Relaxed structures: Cmcm InPO4(010) on P42/mnm MgF2(101)

2 cells of InPO4(010) on 3 of MgF2(101), with [100] along [10-1]; the film is strained by +3.1% and +1.4% in the plane and −2.1% along its normal. The learned potential PET-MAD placed the film on the substrate, for up to three pairs of terminations. DFT then relaxed up to 6 Å on each side of the interface, with the rest of the substrate held and the rest of the film rigid, and the same atoms of each slab alone.

The strained slab of Cmcm InPO4(010) alone (20 In, 80 O and 20 P atoms), relaxed in r2SCAN+rVV10:
120
Lattice="0 5.495 0 -13.759 0 0 0 0 33.6" pbc="T T F"
O -7.805 3.33 6.903
O -0.925 3.33 6.902
O -12.204 2.742 7.678
O -5.325 2.742 7.678
P -13.653 3.235 7.94
P -6.774 3.235 7.94
O -13.531 4.711 8.665
O -6.652 4.711 8.665
In -12.079 1.054 8.995
In -5.199 1.054 8.994
O -7.154 2.075 9.036
O -0.274 2.075 9.036
In -8.446 0.376 9.177
In -1.566 0.376 9.177
O -10.066 1.866 9.239
O -3.187 1.866 9.239
O -10.053 4.496 9.155
O -3.173 4.496 9.155
P -10.066 3.233 10.071
P -3.187 3.232 10.071
O -11.383 3.183 10.851
O -8.81 3.249 10.922
O -4.504 3.183 10.851
O -1.931 3.25 10.922
O -12.266 0.455 10.963
O -5.387 0.455 10.962
O -7.989 0.437 11.19
O -1.11 0.436 11.19
P -13.504 0.453 11.849
P -6.624 0.453 11.849
O -13.457 1.767 12.706
O -6.578 1.767 12.706
O -13.437 4.639 12.708
O -6.558 4.639 12.708
In -11.728 3.202 12.925
In -8.288 3.207 12.925
In -4.849 3.202 12.925
In -1.409 3.207 12.925
O -10.018 1.766 13.143
O -3.138 1.766 13.143
O -9.999 4.638 13.143
O -3.119 4.638 13.143
P -10.008 0.456 14.009
P -3.129 0.456 14.009
O -8.704 0.442 14.789
O -1.824 0.442 14.789
O -11.313 0.463 14.79
O -4.433 0.463 14.79
O -12.142 3.189 14.95
O -7.871 3.211 14.949
O -5.263 3.189 14.95
O -0.991 3.211 14.949
P -13.446 3.203 15.73
P -6.567 3.203 15.73
O -13.437 1.891 16.597
O -6.558 1.891 16.597
O -13.457 4.515 16.596
O -6.578 4.515 16.596
In -11.728 0.455 16.814
In -8.288 0.459 16.814
In -4.849 0.455 16.814
In -1.409 0.459 16.814
O -9.999 1.89 17.033
O -3.119 1.89 17.033
O -10.018 4.514 17.032
O -3.138 4.514 17.032
P -10.008 3.203 17.898
P -3.129 3.203 17.898
O -11.313 3.211 18.679
O -8.704 3.189 18.678
O -4.433 3.211 18.679
O -1.824 3.189 18.678
O -12.142 0.442 18.839
O -5.263 0.442 18.839
O -7.871 0.464 18.838
O -0.991 0.464 18.838
P -13.446 0.455 19.619
P -6.567 0.455 19.619
O -13.457 1.767 20.485
O -6.578 1.767 20.485
O -13.437 4.639 20.486
O -6.558 4.639 20.486
In -11.728 3.202 20.703
In -8.288 3.207 20.703
In -4.849 3.202 20.703
In -1.409 3.207 20.703
O -10.018 1.766 20.922
O -3.138 1.766 20.922
O -9.999 4.638 20.922
O -3.119 4.638 20.922
P -10.069 0.453 21.778
P -3.189 0.453 21.778
O -11.44 0.442 22.429
O -4.561 0.442 22.429
O -8.835 0.454 22.672
O -1.955 0.454 22.672
O -12.255 3.255 22.708
O -5.376 3.255 22.708
O -7.946 3.183 22.778
O -1.066 3.183 22.778
P -13.511 3.233 23.562
P -6.631 3.233 23.562
In -11.89 0.37 24.445
In -5.011 0.37 24.445
O -13.507 1.867 24.396
O -6.628 1.867 24.396
O -13.501 4.497 24.476
O -6.621 4.497 24.476
In -8.641 1.093 24.625
In -1.762 1.093 24.625
O -10.602 2.072 24.61
O -3.723 2.072 24.61
O -10.125 4.696 24.974
O -3.246 4.696 24.974
P -10.225 3.238 25.706
P -3.346 3.238 25.706
O -8.768 2.763 25.959
O -1.889 2.763 25.959
O -11.237 3.311 26.764
O -4.358 3.311 26.764
